Relaxed structures from a DFT study of an adlayer of atomic Si on Ni-terminated δ-Ni2Si(100) (axes b < a < c)

They can include metastable forms and reference structures, such as a clean host or a free molecule. Learned potentials proposed many of the starting structures, and made any amorphous part.

A slab (Ni48Si34), relaxed in rev-vdW-DF2 with the first 32 atoms held:
82
Lattice="10.2355 0 0 -0.551 10.2207 0 0 0 22.5" pbc="T T F"
Ni 0.311 1.679 6
Ni 7.85 4.234 6
Ni 5.154 6.789 6
Ni 2.457 9.344 6
Ni 4.737 0.949 6.646
Ni 2.041 3.504 6.646
Ni 9.58 6.059 6.646
Ni 6.883 8.614 6.646
Si 9.008 0.055 6.872
Si 6.311 2.61 6.872
Si 3.615 5.165 6.872
Si 0.918 7.72 6.872
Si 2.542 1.332 7.232
Si -0.155 3.887 7.232
Si 7.384 6.443 7.232
Si 4.687 8.998 7.232
Ni 8.507 2.226 7.459
Ni 5.81 4.782 7.459
Ni 3.114 7.337 7.459
Ni 0.417 9.892 7.459
Ni 6.777 0.401 8.104
Ni 4.081 2.956 8.104
Ni 1.384 5.511 8.104
Ni 8.923 8.067 8.104
Ni 0.762 2.154 8.508
Ni 8.3 4.709 8.508
Ni 5.604 7.264 8.508
Ni 2.907 9.819 8.508
Ni 9.268 0.329 9.154
Ni 6.571 2.884 9.154
Ni 3.874 5.439 9.154
Ni 1.178 7.994 9.154
Si 5.008 1.234 9.331
Si 2.301 3.778 9.294
Si 9.85 6.345 9.331
Si 7.143 8.889 9.294
Si 8.761 2.505 9.712
Si 6.075 5.051 9.713
Si 3.368 7.616 9.712
Si 0.682 10.161 9.713
Ni 2.802 1.602 9.913
Ni 0.101 4.163 9.914
Ni 7.645 6.712 9.914
Ni 4.944 9.273 9.913
Ni 7.205 0.986 10.665
Ni 4.642 3.415 10.664
Ni 1.812 6.095 10.665
Ni 9.483 8.525 10.664
Ni 0.233 1.596 11.087
Ni 7.748 4.124 11.079
Ni 5.075 6.707 11.087
Ni 2.354 9.234 11.079
Ni 1.975 3.435 11.522
Ni 6.817 8.545 11.522
Ni 4.69 0.898 11.585
Ni 9.532 6.009 11.586
Si 3.544 5.09 11.817
Si 8.386 10.201 11.817
Si 2.507 1.288 12.174
Si -0.2 3.847 12.175
Si 7.349 6.398 12.174
Si 4.642 8.958 12.174
Si 6.224 2.516 12.288
Si 0.83 7.626 12.288
Ni 8.516 2.205 12.709
Ni 5.792 4.79 12.701
Ni 3.123 7.316 12.708
Ni 0.399 9.9 12.7
Ni 6.749 0.267 13.13
Ni 3.95 2.925 13.128
Ni 1.356 5.376 13.13
Ni 8.791 8.036 13.129
Si 7.86 4.245 13.592
Si 2.465 9.355 13.592
Si 0.237 1.594 13.722
Si 5.078 6.705 13.722
Si 1.85 3.298 13.995
Si 6.69 8.411 13.995
Si 4.702 0.916 14.05
Si 9.545 6.027 14.051
Si 3.494 5.044 14.347
Si 8.333 10.157 14.347

A slab (Ni48Si34), relaxed in rev-vdW-DF2 with the first 32 atoms held:
82
Lattice="10.2355 0 0 -0.551 10.2207 0 0 0 22.5" pbc="T T F"
Ni 0.311 1.679 6
Ni 7.85 4.234 6
Ni 5.154 6.789 6
Ni 2.457 9.344 6
Ni 4.737 0.949 6.646
Ni 2.041 3.504 6.646
Ni 9.58 6.059 6.646
Ni 6.883 8.614 6.646
Si 9.008 0.055 6.872
Si 6.311 2.61 6.872
Si 3.615 5.165 6.872
Si 0.918 7.72 6.872
Si 2.542 1.332 7.232
Si -0.155 3.887 7.232
Si 7.384 6.443 7.232
Si 4.687 8.998 7.232
Ni 8.507 2.226 7.459
Ni 5.81 4.782 7.459
Ni 3.114 7.337 7.459
Ni 0.417 9.892 7.459
Ni 6.777 0.401 8.104
Ni 4.081 2.956 8.104
Ni 1.384 5.511 8.104
Ni 8.923 8.067 8.104
Ni 0.762 2.154 8.508
Ni 8.3 4.709 8.508
Ni 5.604 7.264 8.508
Ni 2.907 9.819 8.508
Ni 9.268 0.329 9.154
Ni 6.571 2.884 9.154
Ni 3.874 5.439 9.154
Ni 1.178 7.994 9.154
Si 5.002 1.227 9.29
Si 2.303 3.784 9.293
Si 9.846 6.338 9.292
Si 7.145 8.894 9.29
Si 6.071 5.057 9.698
Si 0.678 10.167 9.698
Si 8.753 2.487 9.765
Si 3.36 7.597 9.766
Ni 2.805 1.611 9.907
Ni 0.092 4.149 9.903
Ni 7.647 6.721 9.906
Ni 4.934 9.259 9.903
Ni 7.235 0.884 10.623
Ni 1.841 5.994 10.624
Ni 4.584 3.488 10.667
Ni 9.428 8.597 10.667
Ni 0.297 1.583 11.076
Ni 7.755 4.214 11.076
Ni 5.141 6.692 11.076
Ni 2.36 9.326 11.077
Ni 4.734 0.909 11.523
Ni 2 3.498 11.524
Ni 9.576 6.019 11.524
Ni 6.843 8.609 11.522
Si 6.205 2.566 12.119
Si 3.576 5.056 12.119
Si 0.811 7.676 12.119
Si 8.419 10.167 12.118
Si 2.49 1.278 12.154
Si -0.181 3.861 12.195
Si 7.332 6.389 12.153
Si 4.662 8.973 12.195
Ni 8.495 2.214 12.385
Ni 3.102 7.325 12.382
Ni 5.816 4.786 12.733
Ni 0.421 9.897 12.734
Ni 3.92 2.788 13.087
Ni 8.762 7.899 13.087
Ni 6.746 0.368 13.18
Ni 1.353 5.479 13.181
Si 0.107 1.547 13.809
Si 7.73 4.024 13.81
Si 4.95 6.657 13.807
Si 2.337 9.135 13.808
Si 4.584 0.753 13.945
Si 1.852 3.34 13.945
Si 9.426 5.864 13.945
Si 6.695 8.451 13.945
Si 8.021 1.716 14.66
Si 2.63 6.826 14.658

A slab (Ni48Si34), relaxed in rev-vdW-DF2 with the first 32 atoms held:
82
Lattice="10.2355 0 0 -0.551 10.2207 0 0 0 22.5" pbc="T T F"
Ni 0.311 1.679 6
Ni 7.85 4.234 6
Ni 5.154 6.789 6
Ni 2.457 9.344 6
Ni 4.737 0.949 6.646
Ni 2.041 3.504 6.646
Ni 9.58 6.059 6.646
Ni 6.883 8.614 6.646
Si 9.008 0.055 6.872
Si 6.311 2.61 6.872
Si 3.615 5.165 6.872
Si 0.918 7.72 6.872
Si 2.542 1.332 7.232
Si -0.155 3.887 7.232
Si 7.384 6.443 7.232
Si 4.687 8.998 7.232
Ni 8.507 2.226 7.459
Ni 5.81 4.782 7.459
Ni 3.114 7.337 7.459
Ni 0.417 9.892 7.459
Ni 6.777 0.401 8.104
Ni 4.081 2.956 8.104
Ni 1.384 5.511 8.104
Ni 8.923 8.067 8.104
Ni 0.762 2.154 8.508
Ni 8.3 4.709 8.508
Ni 5.604 7.264 8.508
Ni 2.907 9.819 8.508
Ni 9.268 0.329 9.154
Ni 6.571 2.884 9.154
Ni 3.874 5.439 9.154
Ni 1.178 7.994 9.154
Si 5.006 1.24 9.337
Si 2.317 3.788 9.337
Si 9.841 6.324 9.276
Si 7.133 8.889 9.276
Si 8.769 2.506 9.704
Si 6.06 5.045 9.738
Si 3.378 7.613 9.704
Si 0.689 10.179 9.702
Ni 2.808 1.614 9.937
Ni 0.107 4.159 9.919
Ni 7.631 6.703 9.883
Ni 4.944 9.273 9.919
Ni 9.385 8.554 10.573
Ni 7.223 0.98 10.661
Ni 4.585 3.489 10.702
Ni 1.938 5.987 10.661
Ni 0.252 1.603 11.086
Ni 7.765 4.096 11.101
Ni 5.021 6.696 11.101
Ni 2.385 9.281 11.086
Ni 9.495 6.013 11.515
Ni 6.841 8.528 11.515
Ni 4.723 0.885 11.579
Ni 1.978 3.486 11.579
Si 0.85 7.667 11.819
Si 8.408 10.205 11.819
Si 7.328 6.383 12.147
Si 2.523 1.312 12.193
Si 6.229 2.507 12.237
Si 10.021 3.861 12.185
Si 3.517 5.077 12.237
Si 4.664 8.937 12.185
Ni 5.806 4.777 12.686
Ni 0.427 9.902 12.742
Ni 8.545 2.175 12.755
Ni 3.061 7.372 12.756
Ni 6.758 0.26 13.12
Ni 3.973 2.842 13.091
Ni 1.244 5.484 13.12
Ni 8.889 8.031 13.151
Si 0.397 1.74 13.686
Si 7.74 4.118 13.665
Si 5.044 6.673 13.665
Si 2.513 9.433 13.686
Si 9.368 5.902 13.957
Si 6.737 8.395 13.957
Si 4.75 0.937 14.096
Si 2.028 3.516 14.096
Si 8.915 0.076 14.304
Si 0.945 7.628 14.305

A slab (Ni48Si34), relaxed in rev-vdW-DF2 with the first 32 atoms held:
82
Lattice="10.2355 0 0 -0.551 10.2207 0 0 0 22.5" pbc="T T F"
Ni 0.311 1.679 6
Ni 7.85 4.234 6
Ni 5.154 6.789 6
Ni 2.457 9.344 6
Ni 4.737 0.949 6.646
Ni 2.041 3.504 6.646
Ni 9.58 6.059 6.646
Ni 6.883 8.614 6.646
Si 9.008 0.055 6.872
Si 6.311 2.61 6.872
Si 3.615 5.165 6.872
Si 0.918 7.72 6.872
Si 2.542 1.332 7.232
Si -0.155 3.887 7.232
Si 7.384 6.443 7.232
Si 4.687 8.998 7.232
Ni 8.507 2.226 7.459
Ni 5.81 4.782 7.459
Ni 3.114 7.337 7.459
Ni 0.417 9.892 7.459
Ni 6.777 0.401 8.104
Ni 4.081 2.956 8.104
Ni 1.384 5.511 8.104
Ni 8.923 8.067 8.104
Ni 0.762 2.154 8.508
Ni 8.3 4.709 8.508
Ni 5.604 7.264 8.508
Ni 2.907 9.819 8.508
Ni 9.268 0.329 9.154
Ni 6.571 2.884 9.154
Ni 3.874 5.439 9.154
Ni 1.178 7.994 9.154
Si 9.834 6.326 9.249
Si 5.006 1.232 9.333
Si 2.316 3.781 9.297
Si 7.143 8.901 9.328
Si 6.055 5.063 9.714
Si 3.377 7.609 9.711
Si 0.686 10.169 9.697
Si 8.761 2.485 9.758
Ni 2.809 1.605 9.928
Ni 0.109 4.154 9.881
Ni 7.636 6.719 9.898
Ni 4.935 9.263 9.938
Ni 7.244 0.875 10.631
Ni 9.356 8.627 10.633
Ni 4.559 3.524 10.69
Ni 1.954 5.974 10.662
Ni 0.285 1.558 11.086
Ni 7.755 4.197 11.055
Ni 5.03 6.686 11.097
Ni 2.391 9.284 11.101
Ni 2.006 3.501 11.525
Ni 9.548 5.992 11.47
Ni 4.71 0.896 11.578
Ni 6.832 8.549 11.585
Si 0.864 7.664 11.776
Si 6.201 2.556 12.067
Si -0.176 3.834 12.145
Si 8.406 10.16 12.137
Si 2.483 1.301 12.187
Si 7.353 6.376 12.15
Si 4.656 8.965 12.222
Si 3.539 5.088 12.294
Ni 8.486 2.223 12.418
Ni 5.834 4.767 12.721
Ni 3.075 7.368 12.759
Ni 0.419 9.877 12.758
Ni 3.914 2.845 13.092
Ni 1.258 5.46 13.121
Ni 8.928 7.871 13.118
Ni 6.764 0.355 13.173
Si 5.163 6.787 13.598
Si 2.489 9.399 13.718
Si 0.133 1.58 13.782
Si 7.634 3.936 13.869
Si 9.341 5.727 13.891
Si 1.852 3.388 13.978
Si 6.897 8.52 14.032
Si 4.697 0.94 14.067
Si 0.878 7.603 14.255
Si 8.054 1.655 14.698

A slab (Ni48Si36), relaxed in rev-vdW-DF2 with the first 32 atoms held:
84
Lattice="10.2355 0 0 -0.551 10.2207 0 0 0 22.5" pbc="T T F"
Ni 0.311 1.679 6
Ni 7.85 4.234 6
Ni 5.154 6.789 6
Ni 2.457 9.344 6
Ni 4.737 0.949 6.646
Ni 2.041 3.504 6.646
Ni 9.58 6.059 6.646
Ni 6.883 8.614 6.646
Si 9.008 0.055 6.872
Si 6.311 2.61 6.872
Si 3.615 5.165 6.872
Si 0.918 7.72 6.872
Si 2.542 1.332 7.232
Si -0.155 3.887 7.232
Si 7.384 6.443 7.232
Si 4.687 8.998 7.232
Ni 8.507 2.226 7.459
Ni 5.81 4.782 7.459
Ni 3.114 7.337 7.459
Ni 0.417 9.892 7.459
Ni 6.777 0.401 8.104
Ni 4.081 2.956 8.104
Ni 1.384 5.511 8.104
Ni 8.923 8.067 8.104
Ni 0.762 2.154 8.508
Ni 8.3 4.709 8.508
Ni 5.604 7.264 8.508
Ni 2.907 9.819 8.508
Ni 9.268 0.329 9.154
Ni 6.571 2.884 9.154
Ni 3.874 5.439 9.154
Ni 1.178 7.994 9.154
Si 5.007 1.226 9.316
Si 2.295 3.773 9.258
Si 9.837 6.34 9.293
Si 7.148 8.9 9.337
Si 6.075 5.065 9.679
Si 3.376 7.617 9.707
Si 0.69 10.151 9.705
Si 8.754 2.496 9.758
Ni 2.807 1.601 9.902
Ni 0.098 4.157 9.903
Ni 7.635 6.725 9.928
Ni 4.931 9.262 9.934
Ni 7.22 0.887 10.611
Ni 1.828 6.08 10.63
Ni 4.627 3.433 10.651
Ni 9.427 8.587 10.665
Ni 0.28 1.555 11.063
Ni 7.698 4.194 11.105
Ni 5.097 6.69 11.129
Ni 2.369 9.218 11.151
Ni 1.987 3.448 11.495
Ni 9.565 6.016 11.534
Ni 4.679 0.946 11.578
Ni 6.807 8.572 11.586
Si 3.564 5.079 11.798
Si 2.461 1.265 12.139
Si 6.21 2.566 12.143
Si 0.824 7.652 12.141
Si 8.404 10.148 12.069
Si 10.025 3.864 12.175
Si 7.346 6.357 12.164
Si 4.601 8.994 12.202
Ni 8.514 2.204 12.386
Ni 3.14 7.26 12.726
Ni 0.407 9.884 12.759
Ni 5.802 4.764 12.89
Ni 6.727 0.377 13.046
Ni 1.389 5.385 13.113
Ni 8.791 7.893 13.09
Ni 3.895 2.856 13.192
Si 5.218 6.866 13.663
Si 7.82 4.041 13.847
Si 2.353 9.199 13.796
Si 0.042 1.438 13.876
Si 1.712 3.225 13.887
Si 9.521 5.911 14.011
Si 4.598 0.783 14.071
Si 6.869 8.57 14.127
Si 3.643 4.984 14.372
Si 8.042 1.782 14.683
Si 2.031 6.804 14.887
Si 6.492 0.155 15.477

A slab (Ni48Si36), relaxed in rev-vdW-DF2 with the first 32 atoms held:
84
Lattice="10.2355 0 0 -0.551 10.2207 0 0 0 22.5" pbc="T T F"
Ni 0.311 1.679 6
Ni 7.85 4.234 6
Ni 5.154 6.789 6
Ni 2.457 9.344 6
Ni 4.737 0.949 6.646
Ni 2.041 3.504 6.646
Ni 9.58 6.059 6.646
Ni 6.883 8.614 6.646
Si 9.008 0.055 6.872
Si 6.311 2.61 6.872
Si 3.615 5.165 6.872
Si 0.918 7.72 6.872
Si 2.542 1.332 7.232
Si -0.155 3.887 7.232
Si 7.384 6.443 7.232
Si 4.687 8.998 7.232
Ni 8.507 2.226 7.459
Ni 5.81 4.782 7.459
Ni 3.114 7.337 7.459
Ni 0.417 9.892 7.459
Ni 6.777 0.401 8.104
Ni 4.081 2.956 8.104
Ni 1.384 5.511 8.104
Ni 8.923 8.067 8.104
Ni 0.762 2.154 8.508
Ni 8.3 4.709 8.508
Ni 5.604 7.264 8.508
Ni 2.907 9.819 8.508
Ni 9.268 0.329 9.154
Ni 6.571 2.884 9.154
Ni 3.874 5.439 9.154
Ni 1.178 7.994 9.154
Si 4.987 1.218 9.265
Si 2.303 3.784 9.333
Si 9.846 6.336 9.333
Si 7.139 8.878 9.265
Si 8.782 2.517 9.702
Si 6.087 5.059 9.692
Si 0.679 10.183 9.691
Si 3.355 7.592 9.769
Ni 2.804 1.611 9.934
Ni 7.648 6.72 9.933
Ni 4.929 9.253 9.882
Ni 0.102 4.159 9.951
Ni 7.242 0.892 10.545
Ni 1.835 5.987 10.624
Ni 4.549 3.512 10.659
Ni 9.454 8.564 10.659
Ni 0.265 1.632 11.108
Ni 7.806 4.185 11.108
Ni 5.138 6.678 11.073
Ni 2.346 9.323 11.073
Ni 4.741 0.877 11.508
Ni 6.812 8.615 11.507
Ni 2.057 3.464 11.609
Ni 9.539 6.073 11.609
Si 8.968 0.043 11.819
Si 6.302 2.57 11.82
Si 3.599 5.063 12.108
Si 0.817 7.699 12.109
Si 2.56 1.282 12.198
Si -0.126 3.918 12.23
Si 7.334 6.458 12.197
Si 4.636 8.944 12.164
Ni 3.087 7.309 12.397
Ni 8.579 2.303 12.812
Ni 5.842 4.797 12.791
Ni 0.431 9.924 12.794
Ni 6.799 0.424 13.005
Ni 4.191 2.72 13.187
Ni 1.375 5.502 13.168
Ni 8.682 8.164 13.187
Si 0.437 1.8 13.688
Si 7.963 4.366 13.688
Si 4.889 6.635 13.819
Si 2.317 9.071 13.821
Si 4.596 0.59 14.043
Si 6.533 8.453 14.042
Si 2.165 3.491 14.072
Si 9.559 6.182 14.071
Si 8.962 0.12 14.328
Si 6.378 2.566 14.329
Si 2.607 6.801 14.711
Si 6.663 0.276 15.437

A slab (Ni48Si36), relaxed in rev-vdW-DF2 with the first 32 atoms held:
84
Lattice="10.2355 0 0 -0.551 10.2207 0 0 0 22.5" pbc="T T F"
Ni 0.311 1.679 6
Ni 7.85 4.234 6
Ni 5.154 6.789 6
Ni 2.457 9.344 6
Ni 4.737 0.949 6.646
Ni 2.041 3.504 6.646
Ni 9.58 6.059 6.646
Ni 6.883 8.614 6.646
Si 9.008 0.055 6.872
Si 6.311 2.61 6.872
Si 3.615 5.165 6.872
Si 0.918 7.72 6.872
Si 2.542 1.332 7.232
Si -0.155 3.887 7.232
Si 7.384 6.443 7.232
Si 4.687 8.998 7.232
Ni 8.507 2.226 7.459
Ni 5.81 4.782 7.459
Ni 3.114 7.337 7.459
Ni 0.417 9.892 7.459
Ni 6.777 0.401 8.104
Ni 4.081 2.956 8.104
Ni 1.384 5.511 8.104
Ni 8.923 8.067 8.104
Ni 0.762 2.154 8.508
Ni 8.3 4.709 8.508
Ni 5.604 7.264 8.508
Ni 2.907 9.819 8.508
Ni 9.268 0.329 9.154
Ni 6.571 2.884 9.154
Ni 3.874 5.439 9.154
Ni 1.178 7.994 9.154
Si 5.013 1.226 9.336
Si 2.295 3.775 9.284
Si 9.837 6.327 9.283
Si 7.145 8.905 9.336
Si 8.762 2.496 9.693
Si 6.079 5.058 9.717
Si 3.385 7.623 9.692
Si 0.678 10.176 9.717
Ni 2.807 1.605 9.907
Ni 0.084 4.139 9.913
Ni 7.642 6.722 9.907
Ni 4.949 9.274 9.955
Ni 4.564 3.461 10.619
Ni 1.854 6.008 10.588
Ni 9.401 8.577 10.619
Ni 7.285 0.937 10.671
Ni 0.163 1.558 11.147
Ni 7.737 4.079 11.147
Ni 5.072 6.743 11.105
Ni 2.415 9.261 11.105
Ni 1.917 3.473 11.528
Ni 9.555 5.934 11.528
Ni 4.684 0.926 11.607
Ni 6.863 8.56 11.607
Si 3.527 5.122 11.891
Si 0.879 7.63 11.891
Si 2.458 1.314 12.135
Si 6.204 2.562 12.059
Si 7.37 6.358 12.135
Si 8.415 10.166 12.059
Si 9.976 3.777 12.193
Si 4.669 8.978 12.217
Ni 5.767 4.841 12.703
Ni 0.479 9.852 12.703
Ni 3.137 7.361 12.791
Ni 8.467 2.185 12.875
Ni 6.711 0.331 13.135
Ni 3.886 2.95 13.065
Ni 8.928 7.872 13.065
Ni 1.32 5.444 13.179
Si 5.163 6.807 13.78
Si 2.474 9.355 13.78
Si 0.173 1.395 13.866
Si 7.575 4.081 13.866
Si 1.78 3.284 13.977
Si 9.374 5.787 13.977
Si 4.643 1.02 14.051
Si 6.96 8.524 14.051
Si 3.551 5.019 14.412
Si 0.776 7.649 14.412
Si 8.416 0.43 14.945
Si 6.718 2.039 14.945

A slab (Ni48Si38), relaxed in rev-vdW-DF2 with the first 32 atoms held:
86
Lattice="10.2355 0 0 -0.551 10.2207 0 0 0 22.5" pbc="T T F"
Ni 0.311 1.679 6
Ni 7.85 4.234 6
Ni 5.154 6.789 6
Ni 2.457 9.344 6
Ni 4.737 0.949 6.646
Ni 2.041 3.504 6.646
Ni 9.58 6.059 6.646
Ni 6.883 8.614 6.646
Si 9.008 0.055 6.872
Si 6.311 2.61 6.872
Si 3.615 5.165 6.872
Si 0.918 7.72 6.872
Si 2.542 1.332 7.232
Si -0.155 3.887 7.232
Si 7.384 6.443 7.232
Si 4.687 8.998 7.232
Ni 8.507 2.226 7.459
Ni 5.81 4.782 7.459
Ni 3.114 7.337 7.459
Ni 0.417 9.892 7.459
Ni 6.777 0.401 8.104
Ni 4.081 2.956 8.104
Ni 1.384 5.511 8.104
Ni 8.923 8.067 8.104
Ni 0.762 2.154 8.508
Ni 8.3 4.709 8.508
Ni 5.604 7.264 8.508
Ni 2.907 9.819 8.508
Ni 9.268 0.329 9.154
Ni 6.571 2.884 9.154
Ni 3.874 5.439 9.154
Ni 1.178 7.994 9.154
Si 5 1.224 9.301
Si 2.301 3.781 9.301
Si 9.842 6.334 9.3
Si 7.143 8.892 9.3
Si 8.764 2.499 9.735
Si 6.077 5.063 9.688
Si 3.372 7.609 9.735
Si 0.684 10.174 9.688
Ni 2.809 1.615 9.907
Ni 0.101 4.157 9.923
Ni 7.651 6.725 9.907
Ni 4.944 9.268 9.922
Ni 7.235 0.886 10.606
Ni 1.843 5.995 10.606
Ni 4.578 3.48 10.66
Ni 9.418 8.589 10.658
Ni 0.278 1.583 11.087
Ni 7.752 4.193 11.092
Ni 5.119 6.691 11.091
Ni 2.362 9.305 11.087
Ni 4.695 0.936 11.57
Ni 2.033 3.462 11.57
Ni 9.537 6.047 11.57
Ni 6.874 8.572 11.569
Si 6.243 2.551 12.009
Si 3.561 5.095 12.008
Si 0.85 7.663 12.004
Si 8.404 10.205 12.003
Si 2.476 1.262 12.13
Si 7.318 6.374 12.13
Si -0.183 3.856 12.174
Si 4.659 8.966 12.173
Ni 8.507 2.222 12.466
Ni 3.109 7.338 12.466
Ni 5.784 4.755 12.727
Ni 0.391 9.866 12.721
Ni 6.727 0.348 13.051
Ni 1.334 5.459 13.051
Ni 3.935 2.801 13.236
Ni 8.776 7.913 13.236
Si 0.093 1.506 13.937
Si 7.694 4.009 13.927
Si 4.936 6.619 13.931
Si 2.294 9.116 13.938
Si 4.567 0.709 14.064
Si 1.812 3.322 14.064
Si 9.412 5.823 14.064
Si 6.654 8.433 14.063
Si 8.013 1.713 14.702
Si 2.627 6.817 14.702
Si 5.142 4.073 14.847
Si -0.249 9.192 14.845
Si 6.463 0.069 15.47
Si 1.07 5.181 15.471

A slab (Ni48Si38), relaxed in rev-vdW-DF2 with the first 32 atoms held:
86
Lattice="10.2355 0 0 -0.551 10.2207 0 0 0 22.5" pbc="T T F"
Ni 0.311 1.679 6
Ni 7.85 4.234 6
Ni 5.154 6.789 6
Ni 2.457 9.344 6
Ni 4.737 0.949 6.646
Ni 2.041 3.504 6.646
Ni 9.58 6.059 6.646
Ni 6.883 8.614 6.646
Si 9.008 0.055 6.872
Si 6.311 2.61 6.872
Si 3.615 5.165 6.872
Si 0.918 7.72 6.872
Si 2.542 1.332 7.232
Si -0.155 3.887 7.232
Si 7.384 6.443 7.232
Si 4.687 8.998 7.232
Ni 8.507 2.226 7.459
Ni 5.81 4.782 7.459
Ni 3.114 7.337 7.459
Ni 0.417 9.892 7.459
Ni 6.777 0.401 8.104
Ni 4.081 2.956 8.104
Ni 1.384 5.511 8.104
Ni 8.923 8.067 8.104
Ni 0.762 2.154 8.508
Ni 8.3 4.709 8.508
Ni 5.604 7.264 8.508
Ni 2.907 9.819 8.508
Ni 9.268 0.329 9.154
Ni 6.571 2.884 9.154
Ni 3.874 5.439 9.154
Ni 1.178 7.994 9.154
Si 5.006 1.224 9.309
Si 2.297 3.773 9.259
Si 9.836 6.337 9.302
Si 7.148 8.893 9.329
Si 8.747 2.514 9.728
Si 6.071 5.062 9.693
Si 3.387 7.617 9.687
Si 0.693 10.154 9.719
Ni 2.817 1.612 9.894
Ni 0.103 4.171 9.897
Ni 7.631 6.71 9.936
Ni 4.95 9.265 9.929
Ni 7.207 0.931 10.635
Ni 9.406 8.533 10.618
Ni 4.628 3.445 10.67
Ni 1.853 6.059 10.651
Ni 0.272 1.631 10.989
Ni 7.706 4.175 11.145
Ni 2.423 9.225 11.12
Ni 5.058 6.696 11.166
Ni 1.991 3.456 11.507
Ni 4.71 0.946 11.585
Ni 9.582 6.017 11.583
Ni 6.829 8.542 11.594
Si 3.557 5.088 11.867
Si 8.379 10.184 11.917
Si 0.866 7.663 12.041
Si 2.491 1.265 12.117
Si 10.021 3.834 12.133
Si 6.244 2.549 12.16
Si 7.354 6.357 12.181
Si 4.62 8.972 12.169
Ni 8.562 2.154 12.493
Ni 0.359 9.919 12.499
Ni 3.076 7.333 12.845
Ni 5.79 4.756 12.888
Ni 6.741 0.299 13.094
Ni 8.852 7.995 13.091
Ni 3.913 2.838 13.186
Ni 1.394 5.305 13.205
Si 5.185 6.841 13.684
Si 7.801 4.052 13.843
Si 1.695 3.093 13.865
Si 2.268 9.252 13.857
Si 9.516 5.844 14.042
Si 4.545 0.783 14.059
Si -0.007 1.338 14.171
Si 6.822 8.523 14.258
Si 3.782 4.804 14.439
Si 7.944 1.83 14.759
Si 0.041 9.308 14.77
Si 2.222 6.593 15.002
Si 6.378 0.185 15.516
Si 8.764 7.616 15.511

A slab (Ni48Si38), relaxed in rev-vdW-DF2 with the first 32 atoms held:
86
Lattice="10.2355 0 0 -0.551 10.2207 0 0 0 22.5" pbc="T T F"
Ni 0.311 1.679 6
Ni 7.85 4.234 6
Ni 5.154 6.789 6
Ni 2.457 9.344 6
Ni 4.737 0.949 6.646
Ni 2.041 3.504 6.646
Ni 9.58 6.059 6.646
Ni 6.883 8.614 6.646
Si 9.008 0.055 6.872
Si 6.311 2.61 6.872
Si 3.615 5.165 6.872
Si 0.918 7.72 6.872
Si 2.542 1.332 7.232
Si -0.155 3.887 7.232
Si 7.384 6.443 7.232
Si 4.687 8.998 7.232
Ni 8.507 2.226 7.459
Ni 5.81 4.782 7.459
Ni 3.114 7.337 7.459
Ni 0.417 9.892 7.459
Ni 6.777 0.401 8.104
Ni 4.081 2.956 8.104
Ni 1.384 5.511 8.104
Ni 8.923 8.067 8.104
Ni 0.762 2.154 8.508
Ni 8.3 4.709 8.508
Ni 5.604 7.264 8.508
Ni 2.907 9.819 8.508
Ni 9.268 0.329 9.154
Ni 6.571 2.884 9.154
Ni 3.874 5.439 9.154
Ni 1.178 7.994 9.154
Si 5.002 1.22 9.302
Si 2.296 3.775 9.26
Si 9.841 6.343 9.308
Si 7.147 8.894 9.329
Si 8.754 2.516 9.718
Si 6.076 5.069 9.688
Si 3.38 7.612 9.693
Si 0.692 10.147 9.727
Ni 2.812 1.605 9.896
Ni 0.11 4.177 9.894
Ni 7.637 6.719 9.929
Ni 4.941 9.258 9.936
Ni 7.217 0.908 10.619
Ni 9.43 8.524 10.635
Ni 4.601 3.454 10.652
Ni 1.845 6.084 10.672
Ni 0.266 1.636 10.989
Ni 7.735 4.192 11.121
Ni 2.404 9.195 11.146
Ni 5.066 6.688 11.168
Ni 1.996 3.452 11.508
Ni 4.696 0.946 11.583
Ni 9.579 6.032 11.585
Ni 6.814 8.555 11.593
Si 3.541 5.104 11.871
Si 8.371 10.192 11.916
Si 6.257 2.553 12.04
Si 2.491 1.267 12.13
Si 10.016 3.833 12.117
Si 7.361 6.373 12.168
Si 0.86 7.649 12.16
Si 4.603 8.961 12.181
Ni 8.538 2.169 12.5
Ni 0.341 9.943 12.495
Ni 5.808 4.744 12.845
Ni 3.088 7.313 12.892
Ni 6.712 0.324 13.092
Ni 8.823 8.024 13.095
Ni 3.877 2.948 13.204
Ni 1.274 5.336 13.188
Si 5.203 6.822 13.684
Si 2.277 9.284 13.843
Si 1.652 3.135 13.866
Si 7.767 4.039 13.856
Si 4.528 0.868 14.042
Si 9.423 5.858 14.058
Si -0.01 1.342 14.175
Si 6.797 8.546 14.259
Si 3.244 5.313 14.441
Si 7.944 1.816 14.769
Si 0.05 9.306 14.76
Si 5.112 3.847 15.001
Si 6.338 0.213 15.512
Si 8.728 7.654 15.518
